Relaxed structures: CoPd2

Films of CoPd2 with (001) faces were cut to different thicknesses. Each has the bulk's composition, and bare surfaces. Indices refer to the conventional cell of the ordered crystal (Immm). On the cubic axes of the simpler crystal in which Co and Pd aren't told apart, (001) is of the type {110}. The in-plane lattice was held at the bulk's, and all atoms relaxed.

CoPd2 (Immm), spin-polarized, relaxed in BEEF-vdW (VASP):
{"group": "Immm", "cell": {"a": 2.751, "b": 3.773, "c": 8.307}, "sites": [["Co", "2a", 0, 0, 0], ["Pd", "4i", 0, 0, 0.3389]]}

The (001) surface of CoPd2 (Immm), 4.0 Å film, spin-polarized, relaxed in PBEsol (VASP):
3
Lattice="3.6969 0 0 0 2.6826 0 0 0 15.6138" pbc="T T F"
Pd 0 0 6.534
Co 1.848 1.341 7.807
Pd 0 0 9.08

The (001) surface of CoPd2 (Immm), 4.0 Å film, spin-polarized, relaxed in BEEF-vdW (VASP):
3
Lattice="3.7728 0 0 0 2.7509 0 0 0 15.6138" pbc="T T F"
Pd 0 0 6.484
Co 1.886 1.375 7.807
Pd 0 0 9.129

The (001) surface of CoPd2 (Immm), 4.0 Å film, spin-polarized, relaxed in r2SCAN (VASP):
3
Lattice="3.7513 0 0 0 2.7054 0 0 0 15.6138" pbc="T T F"
Pd 0 0 6.514
Co 1.876 1.353 7.807
Pd 0 0 9.1

The (001) surface of CoPd2 (Immm), 8.1 Å film, spin-polarized, relaxed in PBEsol (VASP):
6
Lattice="3.6969 0 0 0 2.6826 0 0 0 19.6559" pbc="T T F"
Pd 0 0 6.529
Co 1.848 1.341 7.83
Pd 0 0 9.102
Pd 1.848 1.341 10.554
Co 0 0 11.826
Pd 1.848 1.341 13.127

The (001) surface of CoPd2 (Immm), 8.1 Å film, spin-polarized, relaxed in BEEF-vdW (VASP):
6
Lattice="3.7728 0 0 0 2.7509 0 0 0 19.6559" pbc="T T F"
Pd 0 0 6.411
Co 1.886 1.375 7.777
Pd 0 0 9.063
Pd 1.886 1.375 10.593
Co 0 0 11.879
Pd 1.886 1.375 13.245

The (001) surface of CoPd2 (Immm), 8.1 Å film, spin-polarized, relaxed in r2SCAN (VASP):
6
Lattice="3.7513 0 0 0 2.7054 0 0 0 19.6559" pbc="T T F"
Pd 0 0 6.446
Co 1.876 1.353 7.782
Pd 0 0 9.07
Pd 1.876 1.353 10.586
Co 0 0 11.874
Pd 1.876 1.353 13.21

The (001) surface of CoPd2 (Immm), 12.1 Å film, spin-polarized, relaxed in PBEsol (VASP):
9
Lattice="3.6969 0 0 0 2.6826 0 0 0 23.6981" pbc="T T F"
Pd 0 0 6.526
Co 1.848 1.341 7.816
Pd 0 0 9.111
Pd 1.848 1.341 10.549
Co 0 0 11.849
Pd 1.848 1.341 13.149
Pd 0 0 14.588
Co 1.848 1.341 15.882
Pd 0 0 17.172

The (001) surface of CoPd2 (Immm), 12.1 Å film, spin-polarized, relaxed in BEEF-vdW (VASP):
9
Lattice="3.7728 0 0 0 2.7509 0 0 0 23.6981" pbc="T T F"
Pd 0 0 6.355
Co 1.886 1.375 7.713
Pd 0 0 9.019
Pd 1.886 1.375 10.519
Co 0 0 11.849
Pd 1.886 1.375 13.179
Pd 0 0 14.679
Co 1.886 1.375 15.985
Pd 0 0 17.343

The (001) surface of CoPd2 (Immm), 16.2 Å film, spin-polarized, relaxed in PBEsol (VASP):
12
Lattice="3.6969 0 0 0 2.6826 0 0 0 27.7403" pbc="T T F"
Pd 0 0 6.526
Co 1.848 1.341 7.812
Pd 0 0 9.111
Pd 1.848 1.341 10.547
Co 0 0 11.841
Pd 1.848 1.341 13.155
Pd 0 0 14.585
Co 1.848 1.341 15.9
Pd 0 0 17.193
Pd 1.848 1.341 18.63
Co 0 0 19.928
Pd 1.848 1.341 21.214

The (001) surface of CoPd2 (Immm), 16.2 Å film, spin-polarized, relaxed in BEEF-vdW (VASP):
12
Lattice="3.7728 0 0 0 2.7509 0 0 0 27.7403" pbc="T T F"
Pd 0 0 6.293
Co 1.886 1.375 7.648
Pd 0 0 8.959
Pd 1.886 1.375 10.463
Co 0 0 11.786
Pd 1.886 1.375 13.132
Pd 0 0 14.609
Co 1.886 1.375 15.955
Pd 0 0 17.278
Pd 1.886 1.375 18.781
Co 0 0 20.092
Pd 1.886 1.375 21.447

The (001) surface of CoPd2 (Immm), 16.2 Å film, spin-polarized, relaxed in r2SCAN (VASP):
12
Lattice="3.7513 0 0 0 2.7054 0 0 0 27.7403" pbc="T T F"
Pd 0 0 6.38
Co 1.876 1.353 7.706
Pd 0 0 9.015
Pd 1.876 1.353 10.498
Co 0 0 11.807
Pd 1.876 1.353 13.145
Pd 0 0 14.595
Co 1.876 1.353 15.933
Pd 0 0 17.242
Pd 1.876 1.353 18.726
Co 0 0 20.034
Pd 1.876 1.353 21.36
